Relaxed surfaces of MgHfSc2 (Pmmn)

Miller indices refer to the conventional cell with roughly a = 6.5 Å, b = 5.2 Å, c = 5.6 Å. A slab's termination, or an adsorbate's site, needn't be the most stable one. Unless it was free, the lattice is the bulk crystal's, which may come from another functional.

A (101) slab (6 Hf, 6 Mg and 12 Sc atoms, net moment 11.9 μB), relaxed in r2SCAN:
24
Lattice="5.2181 0 0 0 8.4784 0 0 0 26.8821" pbc="T T F"
Mg 1.305 8.37 7.577
Sc 3.914 6.417 7.911
Sc 1.305 3.278 8.433
Hf 3.914 1.135 8.884
Hf 1.305 6.085 9.683
Sc 3.914 4.214 10.02
Sc 1.305 0.689 10.556
Mg 3.914 7.274 10.938
Mg 1.305 3.678 11.69
Sc 3.914 1.823 12.025
Sc 1.305 6.748 12.714
Hf 3.914 4.852 13.058
Hf 1.305 1.3 13.825
Sc 3.914 7.883 14.168
Sc 1.305 4.33 14.857
Mg 3.914 2.475 15.192
Mg 1.305 7.357 15.944
Sc 3.914 5.463 16.326
Sc 1.305 1.938 16.862
Hf 3.914 0.068 17.199
Hf 1.305 5.017 17.998
Sc 3.914 2.875 18.449
Sc 1.305 8.213 18.971
Mg 3.914 6.261 19.305

A (101) slab with O added as an adsorbate (12 Hf, 12 Mg, 1 O and 24 Sc atoms, net moment 24.1 μB), relaxed in r2SCAN with the first 24 atoms held:
49
Lattice="5.2181 8.4784 0 -5.2181 8.4784 0 0 0 26.8821" pbc="T T F"
Mg -3.914 8.37 6.327
Mg 1.305 8.37 6.327
Sc -1.305 6.417 6.661
Sc 3.914 6.417 6.661
Sc 1.305 3.278 7.183
Sc 1.305 11.756 7.183
Hf -1.305 9.614 7.634
Hf 3.914 9.614 7.634
Hf 1.305 6.085 8.433
Hf 1.305 14.563 8.433
Sc -1.305 4.214 8.77
Sc -1.305 12.693 8.77
Sc -3.914 9.168 9.306
Sc 1.305 9.168 9.306
Mg -1.305 7.274 9.688
Mg 3.914 7.274 9.688
Mg 1.305 3.678 10.44
Mg 1.305 12.156 10.44
Sc -1.305 10.301 10.775
Sc 3.914 10.301 10.775
Sc -3.914 6.748 11.464
Sc 1.305 6.748 11.464
Hf -1.305 4.852 11.808
Hf -1.305 13.331 11.808
Hf -3.925 9.779 12.584
Hf 1.3 9.775 12.587
Sc -1.307 7.899 12.928
Sc 3.924 7.879 12.909
Sc 1.315 4.327 13.607
Sc 1.303 12.811 13.608
Mg -1.329 2.476 13.944
Mg -1.31 10.943 13.935
Mg -3.909 7.356 14.686
Mg 1.341 7.361 14.671
Sc -1.314 5.464 15.039
Sc -1.292 13.931 15.083
Sc 1.265 10.435 15.649
Sc -3.99 10.446 15.653
Hf -1.212 8.527 16.026
Hf 3.947 8.547 15.961
Hf 1.274 5.076 16.727
Hf 1.329 13.54 16.761
O -2.618 9.676 17.093
Sc -1.349 2.894 17.198
Sc -1.406 11.396 17.213
Sc 1.376 8.19 17.745
Sc -3.928 8.238 17.783
Mg -1.302 6.233 18.083
Mg -1.303 14.684 18.062

A (101) slab with O added as an adsorbate (12 Hf, 12 Mg, 1 O and 24 Sc atoms, net moment 23.1 μB), relaxed in r2SCAN with the first 24 atoms held:
49
Lattice="5.2181 8.4784 0 -5.2181 8.4784 0 0 0 26.8821" pbc="T T F"
Mg -3.914 8.37 6.327
Mg 1.305 8.37 6.327
Sc -1.305 6.417 6.661
Sc 3.914 6.417 6.661
Sc 1.305 3.278 7.183
Sc 1.305 11.756 7.183
Hf -1.305 9.614 7.634
Hf 3.914 9.614 7.634
Hf 1.305 6.085 8.433
Hf 1.305 14.563 8.433
Sc -1.305 4.214 8.77
Sc -1.305 12.693 8.77
Sc -3.914 9.168 9.306
Sc 1.305 9.168 9.306
Mg -1.305 7.274 9.688
Mg 3.914 7.274 9.688
Mg 1.305 3.678 10.44
Mg 1.305 12.156 10.44
Sc -1.305 10.301 10.775
Sc 3.914 10.301 10.775
Sc -3.914 6.748 11.464
Sc 1.305 6.748 11.464
Hf -1.305 4.852 11.808
Hf -1.305 13.331 11.808
Hf -3.917 9.778 12.602
Hf 1.311 9.782 12.569
Sc -1.301 7.897 12.909
Sc 3.906 7.867 12.921
Sc 1.319 4.336 13.577
Sc 1.292 12.799 13.588
Mg -1.286 2.472 13.958
Mg -1.313 10.946 13.959
Mg -3.916 7.363 14.685
Mg 1.3 7.358 14.68
Sc -1.327 5.507 15.033
Sc -1.31 13.915 15.106
Sc 1.345 10.42 15.588
Sc -3.912 10.436 15.743
Hf 3.913 8.505 15.953
Hf -1.301 8.553 15.958
Hf 1.22 5.036 16.811
Hf 1.35 13.466 16.767
Sc -1.125 11.335 17.226
Sc -1.256 2.867 17.296
O 0.76 3.199 17.343
Sc -3.927 8.074 17.717
Sc 1.3 8.284 17.74
Mg -1.314 14.696 18.048
Mg -1.328 6.309 18.06
